Relaxed structures from a DFT study of Cl on Se's site in free-standing monolayer GaSe

They can include metastable forms and reference structures, such as a clean host or a free molecule. Learned potentials proposed many of the starting structures, and made any amorphous part.

A slab (ClGa72Se71, charge +1), relaxed in rev-vdW-DF2:
144
Lattice="22.7553 0 0 -11.3777 19.7067 0 0 0 21" pbc="T T F"
Se -0.001 2.189 8.069
Se 3.817 2.184 8.068
Se 7.591 2.191 8.104
Se 11.378 2.191 8.109
Se 15.165 2.191 8.106
Se 18.938 2.184 8.071
Se -1.904 5.498 8.069
Se 1.903 5.498 8.069
Se 5.696 5.478 8.105
Se 9.484 5.475 8.107
Se 13.272 5.475 8.108
Se 17.06 5.478 8.107
Se -3.796 8.763 8.105
Se 0 8.768 8.096
Se 3.797 8.763 8.103
Se 7.588 8.76 8.106
Se 11.379 8.759 8.108
Se 15.169 8.76 8.108
Se -5.689 12.042 8.108
Se -1.896 12.045 8.104
Se 1.898 12.045 8.104
Se 5.69 12.043 8.107
Se 9.482 12.041 8.107
Se 13.275 12.04 8.107
Se -7.583 15.322 8.104
Se -3.791 15.326 8.104
Se 0.001 15.328 8.105
Se 3.792 15.326 8.104
Se 7.583 15.322 8.105
Se 11.378 15.32 8.105
Se -9.464 18.593 8.069
Se -5.681 18.607 8.096
Se -1.893 18.612 8.104
Se 1.895 18.612 8.105
Se 5.681 18.608 8.098
Se 9.464 18.593 8.069
Ga 1.917 3.296 9.173
Ga 20.838 3.296 9.174
Ga 11.377 19.682 9.173
Ga 7.593 -0.001 9.282
Ga 11.378 0.001 9.288
Ga 15.163 0 9.284
Ga 5.704 3.29 9.276
Ga 9.487 3.289 9.289
Ga 13.269 3.289 9.29
Ga 17.05 3.291 9.279
Ga 0 6.581 9.255
Ga 3.806 6.58 9.276
Ga 7.596 6.575 9.287
Ga 11.378 6.572 9.29
Ga 15.16 6.576 9.289
Ga 18.95 6.58 9.278
Ga -1.899 9.86 9.282
Ga 1.9 9.86 9.281
Ga 5.696 9.856 9.288
Ga 9.484 9.852 9.289
Ga 13.272 9.852 9.29
Ga 17.06 9.856 9.289
Ga -3.792 13.138 9.287
Ga 0.001 13.14 9.285
Ga 3.793 13.138 9.287
Ga 7.587 13.131 9.288
Ga 11.378 13.125 9.288
Ga 15.17 13.131 9.289
Ga -5.684 16.416 9.282
Ga -1.894 16.422 9.286
Ga 1.896 16.422 9.286
Ga 5.685 16.416 9.283
Ga 9.479 16.405 9.277
Ga 13.278 16.405 9.277
Ga -7.575 19.701 9.255
Ga 7.575 19.701 9.257
Ga 2.064 3.38 11.625
Ga 20.686 3.385 11.625
Ga 11.378 19.508 11.624
Ga 7.59 -0.001 11.74
Ga 11.378 0.001 11.746
Ga 15.166 -0.001 11.742
Ga 5.708 3.293 11.739
Ga 9.486 3.29 11.747
Ga 13.269 3.29 11.749
Ga 17.045 3.294 11.742
Ga 0 6.579 11.713
Ga 3.81 6.582 11.739
Ga 7.597 6.575 11.746
Ga 11.377 6.572 11.749
Ga 15.159 6.576 11.748
Ga 18.944 6.583 11.741
Ga -1.897 9.858 11.74
Ga 1.898 9.857 11.739
Ga 5.695 9.855 11.747
Ga 9.484 9.852 11.748
Ga 13.272 9.852 11.749
Ga 17.06 9.855 11.748
Ga -3.792 13.138 11.746
Ga 0.001 13.139 11.744
Ga 3.793 13.138 11.745
Ga 7.587 13.131 11.747
Ga 11.378 13.125 11.746
Ga 15.169 13.132 11.747
Ga -5.685 16.419 11.74
Ga -1.895 16.422 11.744
Ga 1.896 16.422 11.745
Ga 5.686 16.419 11.741
Ga 9.479 16.399 11.74
Ga 13.277 16.399 11.739
Ga -7.576 19.702 11.712
Ga 7.577 19.702 11.714
Cl -0.002 2.189 12.565
Se 3.772 2.185 12.913
Se 7.58 2.189 12.925
Se 11.377 2.189 12.929
Se 15.174 2.189 12.928
Se 18.983 2.186 12.914
Se -1.883 5.459 12.914
Se 1.882 5.457 12.911
Se 5.69 5.474 12.923
Se 9.482 5.475 12.932
Se 13.273 5.475 12.932
Se 17.066 5.476 12.925
Se 0.001 8.746 12.914
Se -3.789 8.756 12.927
Se 3.789 8.755 12.925
Se 7.586 8.759 12.931
Se 11.378 8.759 12.931
Se 15.17 8.76 12.932
Se -5.688 12.044 12.929
Se -1.895 12.04 12.926
Se 1.896 12.04 12.925
Se 5.689 12.043 12.928
Se 9.482 12.042 12.931
Se 13.274 12.043 12.931
Se -7.585 15.332 12.926
Se -3.794 15.33 12.925
Se 0 15.327 12.925
Se 3.795 15.329 12.926
Se 7.586 15.331 12.926
Se 11.378 15.326 12.924
Se -9.487 18.631 12.912
Se -5.7 18.618 12.914
Se -1.899 18.613 12.926
Se 1.899 18.613 12.926
Se 5.7 18.618 12.916
Se 9.489 18.631 12.913

A slab (ClGa72Se71, net moment 1 μB), relaxed in rev-vdW-DF2:
144
Lattice="22.7553 0 0 -11.3777 19.7067 0 0 0 21" pbc="T T F"
Se 0.056 2.157 8.001
Se 18.927 2.179 8.04
Se -1.906 5.51 8.039
Se 3.832 2.178 8.075
Se 7.603 2.187 8.114
Se 11.386 2.191 8.132
Se 15.176 2.199 8.146
Se 1.897 5.485 8.096
Se 5.696 5.477 8.115
Se 9.487 5.475 8.128
Se 13.279 5.475 8.143
Se -3.798 8.749 8.146
Se -0.003 8.766 8.128
Se 3.794 8.759 8.121
Se 7.587 8.76 8.128
Se 11.38 8.757 8.135
Se 15.172 8.754 8.144
Se -5.686 12.035 8.133
Se -1.895 12.039 8.131
Se 1.898 12.044 8.124
Se 5.69 12.043 8.131
Se 9.481 12.041 8.128
Se 13.276 12.037 8.13
Se -7.575 15.313 8.115
Se -3.784 15.319 8.123
Se 0.005 15.325 8.126
Se 3.793 15.326 8.124
Se 7.585 15.326 8.123
Se 11.379 15.32 8.117
Se -9.452 18.582 8.076
Se -5.668 18.6 8.105
Se -1.885 18.608 8.123
Se 1.901 18.613 8.131
Se 5.681 18.61 8.129
Se 9.472 18.605 8.096
Se 17.069 5.472 8.17
Ga -1.877 3.274 9.173
Ga 1.91 3.267 9.188
Ga -11.356 19.703 9.188
Ga 11.385 0.001 9.309
Ga 15.169 0.013 9.313
Ga 18.958 0.03 9.272
Ga 5.709 3.284 9.283
Ga 9.492 3.285 9.305
Ga 13.282 3.283 9.32
Ga 17.111 3.283 9.343
Ga -3.769 6.531 9.342
Ga -0.029 6.558 9.271
Ga 3.795 6.568 9.29
Ga 7.591 6.57 9.303
Ga 11.382 6.568 9.315
Ga 15.17 6.569 9.333
Ga -5.683 9.847 9.321
Ga -1.909 9.848 9.313
Ga 13.277 9.85 9.316
Ga 1.895 9.855 9.303
Ga 5.689 9.852 9.306
Ga 9.483 9.852 9.31
Ga -7.58 13.129 9.306
Ga -3.79 13.131 9.309
Ga 0.001 13.135 9.306
Ga 3.79 13.139 9.307
Ga 7.586 13.139 9.307
Ga 11.38 13.132 9.304
Ga -9.471 16.405 9.284
Ga -5.68 16.412 9.294
Ga -1.89 16.419 9.303
Ga 1.899 16.423 9.307
Ga 5.687 16.423 9.304
Ga 9.483 16.421 9.292
Ga -7.568 19.697 9.261
Ga -3.78 19.704 9.293
Ga 20.065 3.743 11.423
Ga 1.994 3.308 11.644
Ga 11.406 19.609 11.644
Ga 18.96 0.045 11.733
Ga 5.702 3.285 11.742
Ga -0.041 6.549 11.732
Ga 3.786 6.56 11.75
Ga -9.475 16.41 11.744
Ga -7.571 19.699 11.719
Ga 11.38 0 11.767
Ga 15.166 0.007 11.772
Ga 9.479 3.285 11.762
Ga 13.261 3.283 11.778
Ga 17.052 3.275 11.807
Ga -3.791 6.586 11.807
Ga 7.585 6.569 11.761
Ga 11.374 6.57 11.774
Ga 15.16 6.575 11.79
Ga 5.685 9.849 11.764
Ga -5.694 9.865 11.778
Ga -1.905 9.853 11.772
Ga 1.89 9.853 11.758
Ga 9.479 9.854 11.768
Ga 13.271 9.855 11.774
Ga -7.587 13.14 11.763
Ga -3.791 13.135 11.768
Ga 0.001 13.137 11.764
Ga 3.789 13.14 11.765
Ga 7.587 13.143 11.765
Ga 11.377 13.137 11.762
Ga -5.684 16.417 11.751
Ga -1.893 16.42 11.761
Ga 1.897 16.421 11.765
Ga 5.686 16.427 11.76
Ga 9.486 16.432 11.752
Ga -3.786 19.704 11.751
Cl 0.1 2.132 12.602
Se 3.786 2.181 12.906
Se 7.577 2.186 12.934
Se 1.868 5.427 12.898
Se 5.681 5.467 12.93
Se 9.472 5.472 12.945
Se 0.003 8.741 12.924
Se 3.783 8.742 12.937
Se 7.58 8.756 12.944
Se -1.892 12.047 12.947
Se 1.897 12.039 12.944
Se 5.688 12.043 12.941
Se 9.481 12.047 12.945
Se 13.271 12.051 12.947
Se -7.586 15.336 12.936
Se -3.793 15.331 12.94
Se 0.001 15.326 12.943
Se 3.796 15.328 12.945
Se 7.594 15.343 12.938
Se 11.38 15.337 12.932
Se -9.476 18.622 12.906
Se -5.692 18.614 12.921
Se -1.899 18.61 12.94
Se 1.895 18.606 12.947
Se 5.706 18.618 12.925
Se 9.508 18.659 12.9
Se 11.36 2.187 12.95
Se 15.127 2.179 12.976
Se 18.95 2.164 12.999
Se -1.88 5.498 12.999
Se 13.26 5.474 12.961
Se 17.052 5.483 12.968
Se -3.805 8.801 12.976
Se 11.371 8.762 12.951
Se 15.163 8.77 12.961
Se -5.696 12.059 12.951

A slab (ClGa72Se71, charge -1), relaxed in rev-vdW-DF2:
144
Lattice="22.7553 0 0 -11.3777 19.7067 0 0 0 21" pbc="T T F"
Se 3.829 2.143 7.588
Se -9.423 18.604 7.587
Se -0.037 2.211 7.671
Se 7.605 2.177 7.667
Se 11.389 2.185 7.687
Se 15.184 2.193 7.711
Se 1.868 5.475 7.669
Se 5.67 5.464 7.684
Se 9.467 5.477 7.69
Se 13.261 5.481 7.703
Se 17.052 5.483 7.709
Se -3.788 8.745 7.712
Se -0.006 8.733 7.719
Se 3.785 8.739 7.727
Se 7.569 8.76 7.712
Se 11.36 8.768 7.7
Se 15.158 8.766 7.703
Se -5.679 12.035 7.687
Se -1.878 12.016 7.714
Se 1.91 12.026 7.715
Se 5.695 12.039 7.73
Se 9.472 12.055 7.71
Se 13.265 12.054 7.689
Se -7.564 15.317 7.666
Se -3.756 15.301 7.678
Se 0.03 15.31 7.703
Se 3.814 15.324 7.714
Se 7.598 15.344 7.726
Se 11.377 15.348 7.684
Se -5.639 18.583 7.651
Se -1.855 18.594 7.677
Se 1.929 18.609 7.713
Se 5.708 18.63 7.718
Se 9.467 18.636 7.665
Se 19.025 2.242 7.881
Se -1.91 5.394 7.881
Ga 5.667 3.247 8.822
Ga 1.937 3.252 8.848
Ga -5.659 16.406 8.839
Ga -9.46 16.46 8.821
Ga -11.33 19.688 8.845
Ga -7.554 19.689 8.815
Ga -3.763 19.689 8.839
Ga 15.197 0.007 8.901
Ga 9.481 3.278 8.857
Ga 13.276 3.285 8.875
Ga 17.051 3.311 8.923
Ga 3.75 6.523 8.881
Ga 0.014 6.55 8.931
Ga 7.556 6.555 8.87
Ga 11.356 6.574 8.873
Ga 15.157 6.576 8.884
Ga 18.931 6.569 8.923
Ga -1.889 9.826 8.902
Ga 1.888 9.832 8.899
Ga 5.671 9.842 8.902
Ga -5.688 9.852 8.875
Ga 9.464 9.864 8.884
Ga 13.259 9.869 8.873
Ga -7.58 13.141 8.856
Ga -3.778 13.121 8.87
Ga 0.017 13.121 8.888
Ga 3.798 13.135 8.897
Ga 7.586 13.159 8.901
Ga 11.375 13.169 8.869
Ga -1.871 16.408 8.864
Ga 1.919 16.416 8.887
Ga 5.702 16.44 8.898
Ga 9.499 16.483 8.879
Ga 0.022 19.702 8.87
Ga 7.609 19.704 8.928
Ga -1.765 3.209 9.131
Ga 0.348 0.434 11.273
Ga 1.691 2.765 11.275
Ga 5.644 3.24 11.283
Ga 9.461 3.276 11.313
Ga 13.242 3.287 11.333
Ga 3.67 6.411 11.34
Ga 7.537 6.549 11.328
Ga 11.341 6.577 11.33
Ga 15.134 6.59 11.343
Ga 9.457 9.868 11.342
Ga 13.248 9.881 11.33
Ga 17.048 9.881 11.333
Ga -3.777 13.12 11.327
Ga 0.019 13.119 11.346
Ga -7.587 13.159 11.312
Ga 11.37 13.189 11.327
Ga -5.655 16.398 11.295
Ga -1.871 16.408 11.323
Ga 1.922 16.415 11.345
Ga -9.464 16.483 11.281
Ga 9.557 16.608 11.338
Ga -7.508 19.663 11.29
Ga -3.755 19.689 11.296
Ga 0.023 19.702 11.327
Ga 15.203 0.01 11.361
Ga 19.023 0.03 11.382
Ga 16.981 3.325 11.367
Ga 0.002 6.503 11.384
Ga 18.884 6.623 11.367
Ga -1.888 9.82 11.362
Ga 1.887 9.818 11.358
Ga 5.654 9.818 11.36
Ga 3.801 13.134 11.355
Ga 7.599 13.186 11.36
Ga 5.714 16.448 11.356
Ga 20.82 3.308 11.664
Se 1.797 5.179 12.441
Se 9.688 18.845 12.44
Se 3.812 2.116 12.485
Se 7.572 2.17 12.467
Se 11.352 2.186 12.504
Se 15.107 2.2 12.542
Se 5.65 5.419 12.486
Se 9.449 5.465 12.498
Se 13.233 5.484 12.507
Se 0.007 8.725 12.548
Se 3.755 8.662 12.505
Se 7.57 8.741 12.518
Se -3.833 8.809 12.542
Se 11.358 8.77 12.509
Se 15.141 8.789 12.507
Se -1.884 12.028 12.516
Se 1.909 12.023 12.528
Se 5.697 12.039 12.523
Se -5.699 12.067 12.504
Se 9.489 12.065 12.518
Se 13.265 12.076 12.497
Se -7.575 15.348 12.467
Se -3.767 15.309 12.495
Se 0.02 15.316 12.513
Se 3.817 15.327 12.528
Se 7.65 15.408 12.503
Se 11.406 15.389 12.483
Se -9.408 18.632 12.483
Se -5.622 18.573 12.475
Se -1.867 18.599 12.495
Se 1.916 18.609 12.515
Se 5.722 18.623 12.546
Se 18.802 2.206 12.573
Se 17.001 5.512 12.558
Se -1.992 5.606 12.575
Cl -0.656 2.57 13.413
